Relaxed structures from a DFT study of the aqueous equilibrium [Ce(OH)(H2O)8]²⁺ ⇌ [Ce(OH)2(H2O)5]⁺ + 2 H2O + H⁺

They can include metastable forms and fragments. Learned potentials proposed many of the starting structures.

A dissolved species with 12 outer waters (1 Ce, 41 H and 21 O atoms, charge +2, doublet), relaxed in B3LYP-D4 in a continuum of water:
63
pbc="F F F"
Ce -1.491 0.729 0.38
O 0.596 1.875 1.35
O -0.447 -1.151 -1.364
O -2.905 2.43 0.802
O -0.49 2.315 -1.369
O 2.079 0.158 -0.591
O -1.906 0.573 2.943
O 0.067 -1.351 1.53
O -2.989 0.667 -1.787
O -3.328 -1.078 0.631
H 0.683 1.707 2.318
H 1.318 1.384 0.913
H -0.787 -0.88 -2.243
H -0.965 -1.952 -1.107
H -3.222 2.973 0.066
H -0.892 2.515 -2.247
H 0.472 2.492 -1.461
H 2.146 0.961 -1.152
H 1.263 -0.299 -0.863
H -2.275 -0.291 3.23
H -1.086 0.729 3.461
H 0.784 -1.145 2.177
H 0.537 -1.695 0.755
H -2.458 0.399 -2.566
H -3.668 -0.017 -1.687
H -3.005 -1.881 0.163
H -3.42 -1.357 1.57
O 3.8 3.085 0.59
H 3.348 3.62 1.26
H 3.851 2.182 0.979
O -1.992 -3.248 -0.469
H -2.311 -3.994 -0.998
H -1.742 -3.611 0.412
O 1.463 0.195 -4.104
H 1.764 0.873 -3.479
H 1.703 -0.665 -3.681
O 1.73 -2.279 -2.891
H 2.528 -2.412 -2.357
H 1.03 -2.052 -2.245
O -1.212 -0.044 -3.868
H -1.524 -0.643 -4.563
H -0.232 0.066 -4.018
O -1.611 2.741 -3.861
H -1.54 1.79 -4.091
H -1.021 3.196 -4.481
O 3.819 0.383 1.448
H 3.249 0.153 0.673
H 4.677 -0.038 1.283
O 2.254 2.68 -1.627
H 2.83 2.936 -0.861
H 2.679 3.03 -2.424
O 2.155 -0.813 3.252
H 2.868 -0.432 2.679
H 2.557 -1.538 3.752
O -1.318 -3.59 2.185
H -0.777 -4.276 2.604
H -0.719 -2.811 2.047
O 0.557 1.203 4.014
H 0.827 1.756 4.761
H 1.209 0.463 3.95
O -3.14 -1.878 3.285
H -3.811 -2.192 3.909
H -2.556 -2.646 3.078

A dissolved species with 12 outer waters (1 Ce, 41 H and 21 O atoms, charge +2, doublet), relaxed in B3LYP-D4 in a continuum of water:
63
pbc="F F F"
Ce 0.217 0.016 0.107
O 1.067 2.701 2.608
O 2.054 -1.612 -0.803
O -0.492 2.254 0.471
O 1.425 1.422 -1.803
O 2.509 0.947 1.1
O -1.951 -0.037 1.572
O 0.754 -1.196 2.388
O -1.112 -0.119 -2.046
O -0.79 -2.377 -0.216
H 0.468 2.653 1.808
H 0.607 2.117 3.245
H 2.302 -1.374 -1.729
H 1.675 -2.503 -0.857
H -1.381 2.343 0.842
H 0.829 2.176 -2.015
H 2.276 1.825 -1.506
H 2.153 1.63 1.725
H 3.078 1.425 0.453
H -2.661 0.36 1.012
H -2.315 -0.91 1.853
H 0.386 -0.594 3.078
H 1.728 -1.249 2.555
H -1.712 0.637 -2.243
H -1.588 -0.923 -2.363
H -0.687 -2.946 0.578
H -1.756 -2.293 -0.346
O 2.656 -0.512 -3.235
H 2.092 0.247 -2.947
H 2.307 -0.812 -4.087
O -3.72 -2.056 -0.409
H -3.829 -1.08 -0.375
H -3.63 -2.327 0.53
O -2.605 -2.257 -2.94
H -2.094 -3.069 -3.075
H -3.062 -2.383 -2.08
O -0.579 0.711 3.845
H -1.247 0.602 3.129
H -1.051 0.567 4.678
O -3.027 -2.496 2.258
H -3.555 -2.586 3.064
H -2.206 -3.025 2.399
O -0.499 3.396 -1.83
H -0.33 4.349 -1.79
H -0.506 3.052 -0.866
O 3.48 -1.131 2.537
H 3.321 -0.303 2.02
H 3.856 -0.839 3.381
O -2.762 2.06 -2.358
H -3.202 2.252 -3.2
H -2.021 2.713 -2.263
O -0.53 -3.56 2.276
H -0.073 -4.338 2.629
H 0.035 -2.771 2.476
O -3.873 0.758 -0.205
H -4.703 1.174 0.07
H -3.543 1.288 -0.97
O 3.906 2.152 -0.913
H 4.287 3.042 -0.913
H 4.475 1.592 -1.504
O 5.167 0.4 -2.556
H 4.335 0.031 -2.937
H 5.643 0.785 -3.307
